Relaxed crystal structures

Sc3CoPt2 (Cmmm), relaxed in r2SCAN:
{"group": "Cmmm", "cell": {"a": 4.605, "b": 13.82, "c": 6.446}, "sites": [["Sc", "4k", 0, 0, 0.2474], ["Sc", "8n", 0, 0.3309, 0.2443], ["Co", "4i", 0, 0.1666, 0], ["Pt", "2b", 0.5, 0, 0], ["Pt", "2c", 0.5, 0, 0.5], ["Pt", "4j", 0, 0.1647, 0.5]]}

CoPt2Al6 (Immm), relaxed in r2SCAN:
{"group": "Immm", "cell": {"a": 4.092, "b": 12.301, "c": 5.845}, "sites": [["Co", "2a", 0, 0, 0], ["Pt", "4g", 0, 0.3331, 0], ["Al", "4j", 0.5, 0, 0.231], ["Al", "8l", 0, 0.1585, 0.2396]]}

Hf3CoPt2Sn3 (Imm2), relaxed in r2SCAN:
{"group": "Imm2", "cell": {"a": 4.425, "b": 13.27, "c": 6.291}, "sites": [["Co", "2a", 0, 0, 0], ["Pt", "4d", 0, 0.3335, 0.0021], ["Hf", "2b", 0, 0.5, 0.7414], ["Hf", "4d", 0, 0.1624, 0.7562], ["Sn", "2b", 0, 0.5, 0.2659], ["Sn", "4d", 0, 0.1609, 0.2429]]}

Hf3CoPt2SnSb2 (Imm2), relaxed in r2SCAN:
{"group": "Imm2", "cell": {"a": 4.427, "b": 13.247, "c": 6.272}, "sites": [["Co", "2a", 0, 0, 0], ["Pt", "4d", 0, 0.3334, -0.0007], ["Hf", "2b", 0, 0.5, 0.7432], ["Hf", "4d", 0, 0.1596, 0.7528], ["Sn", "2b", 0, 0.5, 0.2694], ["Sb", "4d", 0, 0.1593, 0.2369]]}

Nb10Co2Pt3 (Pnnm), relaxed in r2SCAN:
{"group": "Pnnm", "cell": {"a": 9.805, "b": 9.859, "c": 5.095}, "sites": [["Pt", "2a", 0, 0, 0], ["Pt", "4g", 0.074, 0.7406, 0], ["Co", "4g", 0.7377, 0.0665, 0], ["Nb", "4g", 0.3925, 0.3923, 0], ["Nb", "4g", 0.4629, 0.1232, 0], ["Nb", "4g", 0.1285, 0.4611, 0], ["Nb", "8h", 0.179, 0.1789, 0.2523]]}

Nb10Co2Pt3 (Pmn21), relaxed in r2SCAN:
{"group": "Pmn2_1", "cell": {"a": 5.099, "b": 9.811, "c": 9.849}, "sites": [["Co", "2a", 0, 0.7506, 0], ["Co", "2a", 0, 0.8154, 0.7425], ["Pt", "2a", 0, 0.6832, 0.2642], ["Pt", "2a", 0, 0.4903, 0.0664], ["Pt", "2a", 0, 0.004, 0.9254], ["Nb", "2a", 0, 0.145, 0.394], ["Nb", "2a", 0, 0.3565, 0.608], ["Nb", "2a", 0, 0.8776, 0.4683], ["Nb", "2a", 0, 0.629, 0.5455], ["Nb", "2a", 0, 0.2098, 0.1281], ["Nb", "2a", 0, 0.2858, 0.8749], ["Nb", "4b", 0.2524, 0.9295, 0.1752], ["Nb", "4b", 0.2515, 0.5775, 0.8242]]}

Nb20Co3Pt6Al (Pm), relaxed in r2SCAN:
{"group": "Pm", "cell": {"a": 9.85, "b": 5.116, "c": 9.839, "beta": 90.58}, "sites": [["Pt", "1a", 0, 0, 0], ["Co", "1a", 0.7459, 0, 0.0629], ["Co", "1a", 0.9303, 0, 0.2517], ["Pt", "1a", 0.2678, 0, 0.9285], ["Pt", "1a", 0.0669, 0, 0.7317], ["Nb", "1a", 0.3996, 0, 0.3898], ["Nb", "1a", 0.6077, 0, 0.5989], ["Nb", "1a", 0.4729, 0, 0.1232], ["Nb", "1a", 0.5469, 0, 0.8726], ["Nb", "1a", 0.1278, 0, 0.4504], ["Nb", "1a", 0.8753, 0, 0.5244], ["Al", "1b", 0.5039, 0.5, 0.4925], ["Co", "1b", 0.2442, 0.5, 0.4333], ["Pt", "1b", 0.4322, 0.5, 0.239], ["Pt", "1b", 0.7645, 0.5, 0.5592], ["Pt", "1b", 0.5641, 0.5, 0.7551], ["Nb", "1b", 0.8953, 0.5, 0.101], ["Nb", "1b", 0.1101, 0.5, 0.8876], ["Nb", "1b", 0.9707, 0.5, 0.3651], ["Nb", "1b", 0.0435, 0.5, 0.6162], ["Nb", "1b", 0.6303, 0.5, 0.0326], ["Nb", "1b", 0.3758, 0.5, 0.96], ["Nb", "2c", 0.1798, 0.2521, 0.1809], ["Nb", "2c", 0.8213, 0.252, 0.8174], ["Nb", "2c", 0.6899, 0.2451, 0.3067], ["Nb", "2c", 0.3196, 0.2479, 0.6698]]}

Nb8Mo2Co2Pt3 (Pm), relaxed in r2SCAN:
{"group": "Pm", "cell": {"a": 9.766, "b": 5.068, "c": 9.768, "beta": 90.5}, "sites": [["Co", "1a", 0, 0, 0], ["Co", "1a", 0.7461, 0, 0.0624], ["Co", "1a", 0.9327, 0, 0.2478], ["Co", "1a", 0.2589, 0, 0.9322], ["Pt", "1a", 0.0675, 0, 0.7406], ["Nb", "1a", 0.393, 0, 0.3874], ["Nb", "1a", 0.6084, 0, 0.6028], ["Nb", "1a", 0.4641, 0, 0.1177], ["Nb", "1a", 0.5382, 0, 0.8739], ["Nb", "1a", 0.1214, 0, 0.4525], ["Nb", "1a", 0.8756, 0, 0.5266], ["Pt", "1b", 0.5015, 0.5, 0.4943], ["Pt", "1b", 0.2371, 0.5, 0.4274], ["Pt", "1b", 0.4313, 0.5, 0.232], ["Pt", "1b", 0.7645, 0.5, 0.5635], ["Pt", "1b", 0.5696, 0.5, 0.7581], ["Nb", "1b", 0.8943, 0.5, 0.1014], ["Nb", "1b", 0.1085, 0.5, 0.8882], ["Mo", "1b", 0.9631, 0.5, 0.3669], ["Mo", "1b", 0.0374, 0.5, 0.6177], ["Mo", "1b", 0.6273, 0.5, 0.0329], ["Mo", "1b", 0.3736, 0.5, 0.9575], ["Nb", "2c", 0.1755, 0.2491, 0.1695], ["Nb", "2c", 0.8229, 0.2501, 0.823], ["Nb", "2c", 0.6866, 0.2469, 0.3078], ["Nb", "2c", 0.3189, 0.2473, 0.6803]]}

Nb20Co3Pt6Al (P2/m), relaxed in r2SCAN:
{"group": "P2/m", "cell": {"a": 9.837, "b": 5.13, "c": 9.839, "beta": 90.91}, "sites": [["Co", "1a", 0, 0, 0], ["Co", "2m", 0.7429, 0, 0.0607], ["Pt", "2m", 0.0689, 0, 0.7449], ["Nb", "2m", 0.3962, 0, 0.3964], ["Nb", "2m", 0.4622, 0, 0.1231], ["Nb", "2m", 0.1258, 0, 0.4622], ["Al", "1h", 0.5, 0.5, 0.5], ["Pt", "2n", 0.2394, 0.5, 0.4367], ["Pt", "2n", 0.4347, 0.5, 0.24], ["Nb", "2n", 0.896, 0.5, 0.1048], ["Nb", "2n", 0.9645, 0.5, 0.3729], ["Nb", "2n", 0.6293, 0.5, 0.0364], ["Nb", "4o", 0.1789, 0.2504, 0.1746], ["Nb", "4o", 0.6821, 0.2447, 0.3131]]}

Nb20Co3Pt6Si (Pm), relaxed in r2SCAN:
{"group": "Pm", "cell": {"a": 9.844, "b": 5.108, "c": 9.825, "beta": 90.03}, "sites": [["Si", "1a", -0.0009, 0, 0.0013], ["Co", "1a", 0.7464, 0, 0.0632], ["Co", "1a", 0.9326, 0, 0.2514], ["Co", "1a", 0.2607, 0, 0.9345], ["Pt", "1a", 0.069, 0, 0.7395], ["Nb", "1a", 0.3929, 0, 0.3892], ["Nb", "1a", 0.6088, 0, 0.6035], ["Nb", "1a", 0.462, 0, 0.1184], ["Nb", "1a", 0.5409, 0, 0.8759], ["Nb", "1a", 0.1215, 0, 0.4535], ["Nb", "1a", 0.875, 0, 0.5279], ["Pt", "1b", 0.5026, 0.5, 0.4952], ["Pt", "1b", 0.2377, 0.5, 0.4301], ["Pt", "1b", 0.4311, 0.5, 0.2333], ["Pt", "1b", 0.7658, 0.5, 0.5654], ["Pt", "1b", 0.5694, 0.5, 0.7593], ["Nb", "1b", 0.8971, 0.5, 0.1002], ["Nb", "1b", 0.105, 0.5, 0.8924], ["Nb", "1b", 0.9635, 0.5, 0.3656], ["Nb", "1b", 0.0382, 0.5, 0.6238], ["Nb", "1b", 0.6299, 0.5, 0.0347], ["Nb", "1b", 0.3703, 0.5, 0.9584], ["Nb", "2c", 0.177, 0.2491, 0.1728], ["Nb", "2c", 0.8211, 0.2506, 0.8227], ["Nb", "2c", 0.6842, 0.2448, 0.3113], ["Nb", "2c", 0.3223, 0.2452, 0.6793]]}
